Relaxed point defects in YNi4As2 (P42/mnm)

Each is one defect in a periodic cell, named by the atoms that it adds and removes. Nearby atoms may have rearranged, and its site needn't be the most stable one. Unless it was free, the lattice is the bulk crystal's, which may come from another functional.

One interstitial H atom (As8HNi16Y4), relaxed in LDA with the lattice free:
29
Lattice="0 0 -7.385 -7.1132 0 18.4624 0 7.1131 -18.4624" pbc="T T T"
Ni -0.549 4.631 -16.689
Ni -2.402 6.459 -16.677
As -1.936 5.083 -14.851
Ni -0.552 4.71 -13.02
Ni -2.396 6.468 -13.001
Ni -4.116 6.009 -11.156
Ni -1.103 2.91 -11.12
As -1.953 5.118 -11.141
Ni -1.024 2.913 -7.451
Y -7.032 7.092 -7.452
Ni -4.107 6.003 -7.447
As -1.511 1.509 -5.615
Y -3.485 3.543 -5.611
As -5.492 5.543 -5.597
Y -7.049 7.09 -3.76
As -1.476 1.525 -1.905
Y -3.483 3.526 -1.918
As -5.457 5.56 -1.922
Ni -2.852 1.06 -0.078
Ni -5.865 4.159 -0.043
Ni -2.861 1.066 3.631
As -5.032 1.986 3.612
Ni -5.944 4.156 3.626
Ni -6.416 2.358 5.442
Ni -4.573 0.601 5.461
H -7.041 3.534 6.392
As -5.015 1.951 7.321
Ni -4.566 0.61 9.17
Ni -6.419 2.438 9.158
